Relaxed structures: Pbcn W2C(010) on R-3 Mo3Te4(10-11)

2 cells of W2C(010) on 1 of Mo3Te4(10-11), with [101] along [1-10-1]; the film is strained by +4.6% and −1.1% in the plane and −2.0% along its normal. The learned potential PET-MAD placed the film on the substrate, for up to three pairs of terminations. DFT then relaxed up to 6 Å on each side of the interface, with the rest of the substrate held and the rest of the film rigid, and the same atoms of each slab alone.

The interface (16 C, 12 Mo, 16 Te and 32 W atoms), relaxed in r2SCAN+rVV10:
76
Lattice="7.114 0 0 -0.31 7.1072 0 0 0 38.4" pbc="T T F"
Te 1.167 3.732 6.926
Te 4.827 5.024 7.601
Te 2.121 0.279 7.897
Mo 3.475 2.688 7.931
Te 5.711 1.329 8.765
Mo 2.496 4.835 9.08
Mo 1.144 2.504 9.371
Mo 4.728 3.69 9.993
Mo 3.352 1.299 10.241
Te 0.175 4.846 10.539
Te 3.727 5.874 11.384
Mo 2.414 3.473 11.491
Te 1.057 1.104 11.714
Te 4.814 2.337 12.371
Te 1.37 4.123 14.046
Te 5.15 5.295 14.695
Mo 3.755 2.962 14.927
Te 2.413 0.562 15.03
Te 6.043 1.621 15.768
Mo 2.843 5.12 16.177
Mo 1.48 2.805 16.452
Mo 5.087 3.913 17.049
Mo 3.735 1.547 17.239
Te 0.577 5.108 17.791
Te 4.363 6.158 18.52
Mo 2.869 3.821 18.581
Te 1.398 1.393 18.79
Te 5.106 2.416 19.328
C 6.707 4.073 21.022
C 3.263 0.426 21.052
W 0.039 2.101 21.11
W 2.857 2.435 21.07
W 3.413 5.589 21.075
W 6.148 5.956 21.093
C 6.835 0.464 22.398
C 3.143 4.005 22.443
W 1.804 0.151 22.533
W 4.74 0.751 22.545
W 1.071 4.318 22.508
W 5.222 3.768 22.572
W -0.024 1.959 23.967
C 4.993 2.241 24.007
W 2.895 2.511 23.985
W 3.362 5.484 24.008
C 1.259 5.78 24.007
W 6.277 6.088 23.968
W 1.812 0.174 25.448
W 4.757 0.748 25.453
C 1.426 2.235 25.507
W 5.213 3.731 25.46
W 1.044 4.295 25.456
C 4.836 5.796 25.509
C 3.284 0.459 26.955
W -0.069 1.917 26.989
W 2.925 2.554 26.991
C 6.686 4.013 26.955
W 3.333 5.47 26.989
W 6.327 6.108 26.991
W 1.833 0.179 28.465
C 6.84 0.459 28.478
W 4.734 0.736 28.466
W 5.235 3.733 28.465
C 3.128 4.012 28.478
W 1.022 4.29 28.466
W -0.043 1.955 29.96
C 4.986 2.234 29.985
W 2.904 2.515 29.962
W 3.359 5.509 29.96
C 1.274 5.787 29.985
W 6.306 6.069 29.962
W 1.947 0.352 31.244
W 5.349 3.905 31.244
W 4.627 0.569 31.251
W 0.915 4.123 31.251
C 1.426 2.236 31.548
C 4.828 5.79 31.548

The slab of R-3 Mo3Te4(10-11) alone (12 Mo and 16 Te atoms), relaxed in r2SCAN+rVV10:
28
Lattice="7.114 0 0 -0.31 7.1072 0 0 0 25.6" pbc="T T F"
Te 1.167 3.732 6.524
Te 4.827 5.024 7.2
Te 2.121 0.279 7.496
Mo 3.475 2.688 7.53
Te 5.711 1.329 8.363
Mo 2.496 4.835 8.679
Mo 1.144 2.504 8.969
Mo 4.728 3.69 9.592
Mo 3.352 1.299 9.84
Te 0.175 4.846 10.137
Te 3.727 5.874 10.983
Mo 2.414 3.473 11.09
Te 1.057 1.104 11.312
Te 4.814 2.337 11.969
Te 1.37 4.123 13.645
Te 5.11 5.324 14.334
Mo 3.743 2.958 14.528
Te 2.398 0.559 14.643
Te 5.999 1.614 15.47
Mo 2.809 5.128 15.79
Mo 1.45 2.774 16.012
Mo 5.044 3.911 16.672
Mo 3.668 1.571 16.898
Te 0.503 5.093 17.332
Mo 2.749 3.759 18.107
Te 4.077 6.143 18.093
Te 1.355 1.463 18.403
Te 5.02 2.616 19.08

The strained slab of Pbcn W2C(010) alone (16 C and 32 W atoms), relaxed in r2SCAN+rVV10:
48
Lattice="7.114 0 0 -0.31 7.1072 0 0 0 24" pbc="T T F"
C 3.296 0.467 6.688
C 6.698 4.021 6.688
W 0.151 2.142 6.929
W 2.73 2.346 6.929
W 3.553 5.696 6.929
W 6.132 5.9 6.929
C 6.854 0.468 8.178
C 3.142 4.021 8.178
W 1.823 0.192 8.28
W 4.77 0.743 8.28
W 5.225 3.746 8.28
W 1.058 4.296 8.28
C 4.998 2.244 9.742
C 1.286 5.798 9.742
W -0.04 1.935 9.755
W 2.922 2.554 9.756
W 3.362 5.488 9.755
W 6.324 6.108 9.756
W 1.826 0.189 11.209
W 4.767 0.746 11.209
W 5.228 3.743 11.209
W 1.055 4.3 11.209
C 1.441 2.244 11.261
C 4.843 5.798 11.261
C 3.296 0.468 12.713
W -0.057 1.926 12.747
W 2.938 2.563 12.749
C 6.698 4.022 12.713
W 3.345 5.479 12.747
W 6.34 6.117 12.749
W 1.845 0.188 14.223
C 6.852 0.468 14.236
W 4.747 0.745 14.224
W 5.247 3.742 14.223
C 3.14 4.021 14.236
W 1.035 4.299 14.224
W -0.031 1.964 15.718
C 4.999 2.243 15.743
W 2.916 2.524 15.72
W 3.371 5.518 15.718
C 1.287 5.796 15.743
W 6.318 6.078 15.72
W 1.96 0.361 17.001
W 4.639 0.578 17.008
W 5.362 3.915 17.001
W 0.927 4.132 17.008
C 1.439 2.245 17.306
C 4.841 5.799 17.306

The interface (16 C, 12 Mo, 16 Te and 32 W atoms), relaxed in r2SCAN+rVV10:
76
Lattice="7.114 0 0 -0.31 7.1072 0 0 0 38.4" pbc="T T F"
Te 1.167 3.732 6.981
Te 4.827 5.024 7.657
Te 2.121 0.279 7.952
Mo 3.475 2.688 7.987
Te 5.711 1.329 8.82
Mo 2.496 4.835 9.135
Mo 1.144 2.504 9.426
Mo 4.728 3.69 10.048
Mo 3.352 1.299 10.296
Te 0.175 4.846 10.594
Te 3.727 5.874 11.44
Mo 2.414 3.473 11.546
Te 1.057 1.104 11.769
Te 4.814 2.337 12.426
Te 1.37 4.123 14.101
Te 5.086 5.335 14.727
Mo 3.744 2.962 14.962
Te 2.397 0.531 15.05
Te 6.095 1.65 15.701
Mo 2.829 5.103 16.304
Mo 1.53 2.744 16.519
Mo 5.115 3.918 17.026
Mo 3.792 1.501 17.196
Te 0.599 4.982 18.042
Te 4.263 6.126 18.498
Mo 2.986 3.645 18.67
Te 1.586 1.269 18.88
Te 5.428 2.363 19.104
C 3.358 3.61 20.889
C 6.738 7.061 20.944
W 3.535 1.614 21.14
W -0.085 5.114 21.113
W 3.155 5.579 21.132
W 6.902 1.968 21.254
C 5.192 1.794 22.396
W 4.918 3.939 22.427
C 1.514 5.319 22.358
W 5.223 6.791 22.436
W 1.509 0.315 22.487
W 1.848 3.224 22.465
W 3.79 1.529 23.978
C 1.657 1.789 23.985
W 6.635 2.071 23.994
W 0.089 5.068 23.974
C 5.067 5.352 23.961
W 2.924 5.618 23.986
C 3.509 0.023 25.418
C 6.915 3.577 25.427
W 1.389 0.303 25.457
W 1.915 3.276 25.458
W 4.804 3.88 25.466
W 5.307 6.827 25.462
C 7.066 0.021 26.98
W 3.711 1.463 26.968
W 6.704 2.134 26.968
C 3.354 3.574 26.98
W -0.001 5.016 26.968
W 2.992 5.687 26.968
W 1.448 0.363 28.413
C 5.207 1.799 28.42
W 1.852 3.235 28.411
W 4.85 3.916 28.413
C 1.495 5.353 28.42
W 5.254 6.789 28.411
W 3.789 1.61 29.993
C 1.65 1.801 29.975
W 6.627 1.991 29.993
W 0.077 5.163 29.993
C 5.052 5.355 29.975
W 2.914 5.545 29.993
W 1.492 0.142 31.164
W 1.802 3.46 31.166
W 4.894 3.696 31.164
W 5.204 7.013 31.166
C 3.503 0.022 31.489
C 6.905 3.575 31.489

The strained slab of Pbcn W2C(010) alone (16 C and 32 W atoms), relaxed in r2SCAN+rVV10:
48
Lattice="7.114 0 0 -0.31 7.1072 0 0 0 24" pbc="T T F"
C 7.031 0.014 6.695
C 3.319 3.568 6.696
W 3.531 1.565 7.035
W 6.819 2.017 7.035
W -0.181 5.119 7.035
W 3.107 5.571 7.035
W 1.472 0.36 8.189
C 5.175 1.791 8.203
W 1.764 3.223 8.189
W 4.874 3.914 8.189
C 1.463 5.345 8.203
W 5.166 6.776 8.189
C 1.618 1.791 9.746
C 5.02 5.345 9.746
W 3.759 1.524 9.775
W 6.591 2.058 9.774
W 0.047 5.078 9.775
W 2.879 5.612 9.774
C 3.474 0.014 11.213
C 6.876 3.568 11.214
W 4.762 3.868 11.25
W 1.36 0.315 11.25
W 1.876 3.267 11.251
W 5.278 6.821 11.251
C 7.033 0.014 12.769
W 3.678 1.456 12.756
W 6.67 2.127 12.757
C 3.321 3.568 12.769
W -0.034 5.01 12.756
W 2.958 5.68 12.757
W 1.415 0.356 14.202
C 5.174 1.792 14.209
W 1.819 3.229 14.199
W 4.817 3.909 14.202
C 1.462 5.346 14.209
W 5.221 6.782 14.199
W 3.755 1.603 15.782
C 1.617 1.794 15.764
W 6.593 1.984 15.781
W 0.043 5.156 15.782
C 5.019 5.348 15.764
W 2.881 5.538 15.781
W 1.459 0.136 16.953
W 1.769 3.453 16.955
W 4.861 3.689 16.953
W 5.171 7.007 16.955
C 3.47 0.015 17.278
C 6.872 3.569 17.278
